Relaxed structures: R3m MoS2(0001) on Pnnm PtO2(110)

7 cells of MoS2(0001) on 3 of PtO2(110), with [1-210] along [001]; the film is strained by +3.5% and −4.7% in the plane and +0.9% along its normal. The learned potential PET-MAD placed the film on the substrate, for up to three pairs of terminations. DFT then relaxed up to 6 Å on each side of the interface, with the rest of the substrate held and the rest of the film rigid, and the same atoms of each slab alone.

The interface (28 Mo, 84 O, 42 Pt and 56 S atoms), relaxed in r2SCAN+rVV10:
210
Lattice="3.1543 0 0 0 19.1477 0 0 0 60.48" pbc="T T F"
O 3.151 3.169 7.543
O 3.151 9.551 7.543
O 3.151 15.934 7.543
O 1.576 5.237 8.464
O 1.576 11.62 8.464
O 1.576 18.003 8.464
Pt 3.151 0.066 8.739
O 1.574 1.287 8.749
Pt 1.574 3.268 8.741
Pt 3.151 6.449 8.739
O 1.574 7.67 8.749
Pt 1.574 9.65 8.741
Pt 3.151 12.831 8.739
O 1.574 14.053 8.749
Pt 1.574 16.033 8.741
O 3.152 3.429 9.997
O 3.152 9.812 9.997
O 3.152 16.194 9.997
O 0 6.037 10.735
O 0 12.42 10.735
O 0 18.802 10.735
O 1.577 1.908 11.63
O 1.577 8.29 11.63
O 1.577 14.673 11.63
Pt 3.154 3.126 11.951
Pt 1.577 6.321 11.952
Pt 3.154 9.508 11.951
Pt 1.577 12.703 11.952
Pt 3.154 15.891 11.951
Pt 1.577 19.086 11.952
O 1.576 4.341 12.259
O 1.576 10.723 12.259
O 1.576 17.106 12.259
O 0 0.242 13.164
O 0 6.625 13.164
O 0 13.008 13.164
O 0 2.8 13.933
O 0 9.182 13.933
O 0 15.565 13.933
O 1.577 5.104 14.825
O 1.577 11.486 14.825
O 1.577 17.869 14.825
Pt 1.577 3.125 15.144
Pt 0 6.316 15.144
Pt 1.577 9.508 15.144
Pt 0 12.699 15.144
Pt 1.577 15.89 15.144
Pt 0 19.081 15.144
O 1.577 1.146 15.463
O 1.577 7.529 15.463
O 1.577 13.912 15.463
O 0 3.45 16.355
O 0 9.833 16.355
O 0 16.215 16.355
O 0 6.008 17.124
O 0 12.39 17.124
O 0 18.773 17.124
O 1.577 1.929 18.016
O 1.577 8.312 18.016
O 1.577 14.694 18.016
Pt 0 3.142 18.335
Pt 1.577 6.333 18.335
Pt 0 9.524 18.335
Pt 1.577 12.715 18.335
Pt 0 15.907 18.335
Pt 1.577 19.098 18.335
O 1.577 4.354 18.654
O 1.577 10.737 18.654
O 1.577 17.119 18.654
O 0 0.276 19.546
O 0 6.658 19.546
O 0 13.041 19.546
O 0 2.833 20.315
O 0 9.216 20.315
O 0 15.598 20.315
O 1.577 5.137 21.207
O 1.577 11.519 21.207
O 1.577 17.902 21.207
Pt 1.577 3.158 21.526
Pt 0 6.349 21.526
Pt 1.577 9.541 21.526
Pt 0 12.732 21.526
Pt 1.577 15.923 21.526
Pt 0 19.115 21.526
O 1.577 1.179 21.845
O 1.577 7.562 21.845
O 1.577 13.945 21.845
O 0 3.483 22.737
O 0 9.866 22.737
O 0 16.248 22.737
O 0 6.041 23.507
O 0 12.423 23.507
O 0 18.806 23.507
O 1.585 1.943 24.394
O 1.577 8.299 24.406
O 1.569 14.697 24.419
Pt 0.01 3.15 24.72
Pt 1.579 6.324 24.719
Pt 0 9.512 24.705
Pt 1.576 12.709 24.721
Pt 3.145 15.912 24.729
Pt 1.577 19.109 24.697
O 1.578 10.728 25.008
O 1.585 4.36 25.069
O 1.569 17.137 25.064
O 0.001 0.24 25.902
O 0.004 6.55 25.949
O 3.151 12.988 25.945
O 0.025 2.877 26.681
O 0.002 9.177 26.652
O 3.134 15.594 26.689
O 1.558 11.448 27.61
Pt 1.602 3.062 27.915
Pt 1.579 9.483 27.866
Pt 3.131 12.647 27.948
Pt 1.557 15.808 27.927
Pt 0.003 19.02 27.886
O 1.603 5.056 28.043
Pt 0.024 6.296 27.96
O 1.575 17.796 27.961
O 1.587 1.081 28.189
O 1.598 7.516 28.264
O 1.555 13.838 28.314
O 0.034 3.139 29.121
O 0.003 9.717 29.058
O 3.128 15.927 29.132
S 2.965 12.149 31.109
S 1.582 9.317 31.22
S 0.197 6.586 31.25
S 1.177 14.9 31.256
S 2.481 17.651 31.324
S 0.651 1.183 31.382
S 1.972 3.872 31.374
Mo 1.431 11.191 32.676
Mo 0.044 8.452 32.78
Mo 2.794 13.93 32.755
Mo 0.962 16.673 32.849
Mo 2.284 0.263 32.937
Mo 0.454 2.998 32.942
Mo 1.824 5.724 32.853
S 2.965 12.08 34.248
S 1.577 9.417 34.306
S 1.163 14.803 34.346
S 0.205 6.679 34.384
S 2.485 17.548 34.434
S 0.653 1.175 34.497
S 1.984 3.952 34.475
S 2.298 2.12 37.473
S 0.496 4.856 37.473
S 1.848 7.591 37.473
S 0.045 10.326 37.473
S 1.397 13.062 37.473
S 2.749 15.797 37.473
S 0.946 18.533 37.473
Mo 0.773 1.203 39.034
Mo 2.125 3.938 39.034
Mo 0.322 6.673 39.034
Mo 1.674 9.409 39.034
Mo 3.026 12.144 39.034
Mo 1.224 14.88 39.034
Mo 2.575 17.615 39.034
S 2.297 2.119 40.594
S 0.495 4.855 40.594
S 1.846 7.59 40.594
S 0.044 10.326 40.594
S 1.396 13.061 40.594
S 2.748 15.796 40.594
S 0.945 18.532 40.594
S 2.448 0.297 43.731
S 0.646 3.032 43.731
S 1.998 5.768 43.731
S 0.195 8.503 43.731
S 1.547 11.238 43.731
S 2.899 13.974 43.731
S 1.097 16.709 43.731
Mo 2.275 2.115 45.292
Mo 0.472 4.85 45.292
Mo 1.824 7.585 45.292
Mo 0.022 10.321 45.292
Mo 1.374 13.056 45.292
Mo 2.726 15.791 45.292
Mo 0.923 18.527 45.292
S 2.447 0.296 46.852
S 0.645 3.031 46.852
S 1.997 5.767 46.852
S 0.194 8.502 46.852
S 1.546 11.237 46.852
S 2.898 13.973 46.852
S 1.095 16.708 46.852
S 0.889 1.241 49.89
S 2.241 3.977 49.89
S 0.438 6.712 49.89
S 1.79 9.448 49.89
S 3.142 12.183 49.89
S 1.34 14.918 49.89
S 2.691 17.654 49.89
Mo 2.517 0.325 51.45
Mo 0.714 3.061 51.45
Mo 2.066 5.796 51.45
Mo 0.264 8.532 51.45
Mo 1.615 11.267 51.45
Mo 2.967 14.002 51.45
Mo 1.165 16.738 51.45
S 0.887 1.241 53.011
S 2.239 3.977 53.011
S 0.437 6.712 53.011
S 1.789 9.448 53.011
S 3.14 12.183 53.011
S 1.338 14.918 53.011
S 2.69 17.654 53.011

The strained slab of R3m MoS2(0001) alone (28 Mo and 56 S atoms), relaxed in r2SCAN+rVV10:
84
Lattice="3.1543 0 0 0 19.1477 0 0 0 35.84" pbc="T T F"
S 0.699 1.173 7.072
S 2.05 3.908 7.072
S 0.248 6.643 7.072
S 1.6 9.379 7.072
S 2.952 12.115 7.072
S 1.149 14.85 7.072
S 2.501 17.586 7.072
Mo 2.329 0.255 8.633
Mo 0.527 2.99 8.633
Mo 1.879 5.725 8.633
Mo 0.076 8.46 8.633
Mo 1.428 11.196 8.633
Mo 2.78 13.931 8.632
Mo 0.977 16.667 8.633
S 0.701 1.173 10.194
S 2.053 3.908 10.194
S 0.25 6.644 10.193
S 1.602 9.378 10.192
S 2.954 12.115 10.193
S 1.152 14.85 10.192
S 2.503 17.585 10.193
S 2.303 2.124 13.23
S 0.501 4.859 13.23
S 1.853 7.594 13.23
S 0.05 10.33 13.23
S 1.402 13.065 13.23
S 2.754 15.801 13.23
S 0.951 18.536 13.23
Mo 0.778 1.206 14.792
Mo 2.13 3.941 14.792
Mo 0.327 6.677 14.792
Mo 1.679 9.412 14.792
Mo 3.031 12.148 14.792
Mo 1.228 14.883 14.792
Mo 2.58 17.618 14.792
S 2.302 2.123 16.352
S 0.5 4.858 16.352
S 1.851 7.594 16.352
S 0.049 10.329 16.352
S 1.401 13.064 16.352
S 2.753 15.8 16.352
S 0.95 18.535 16.352
S 2.453 0.3 19.488
S 0.651 3.036 19.488
S 2.003 5.771 19.488
S 0.2 8.506 19.488
S 1.552 11.242 19.488
S 2.904 13.977 19.488
S 1.101 16.712 19.488
Mo 2.28 2.118 21.05
Mo 0.477 4.853 21.05
Mo 1.829 7.589 21.05
Mo 0.027 10.324 21.05
Mo 1.379 13.059 21.05
Mo 2.731 15.795 21.05
Mo 0.928 18.53 21.05
S 2.452 0.299 22.61
S 0.65 3.035 22.61
S 2.002 5.77 22.61
S 0.199 8.505 22.61
S 1.551 11.241 22.61
S 2.903 13.976 22.61
S 1.1 16.712 22.61
S 0.894 1.245 25.648
S 2.246 3.98 25.648
S 0.443 6.716 25.648
S 1.795 9.451 25.648
S 3.147 12.186 25.648
S 1.345 14.922 25.648
S 2.696 17.657 25.648
Mo 2.522 0.329 27.208
Mo 0.719 3.064 27.208
Mo 2.071 5.8 27.208
Mo 0.269 8.535 27.208
Mo 1.62 11.27 27.208
Mo 2.972 14.006 27.208
Mo 1.17 16.741 27.208
S 0.892 1.245 28.768
S 2.244 3.98 28.768
S 0.442 6.716 28.768
S 1.794 9.451 28.768
S 3.145 12.186 28.768
S 1.343 14.922 28.768
S 2.695 17.657 28.768
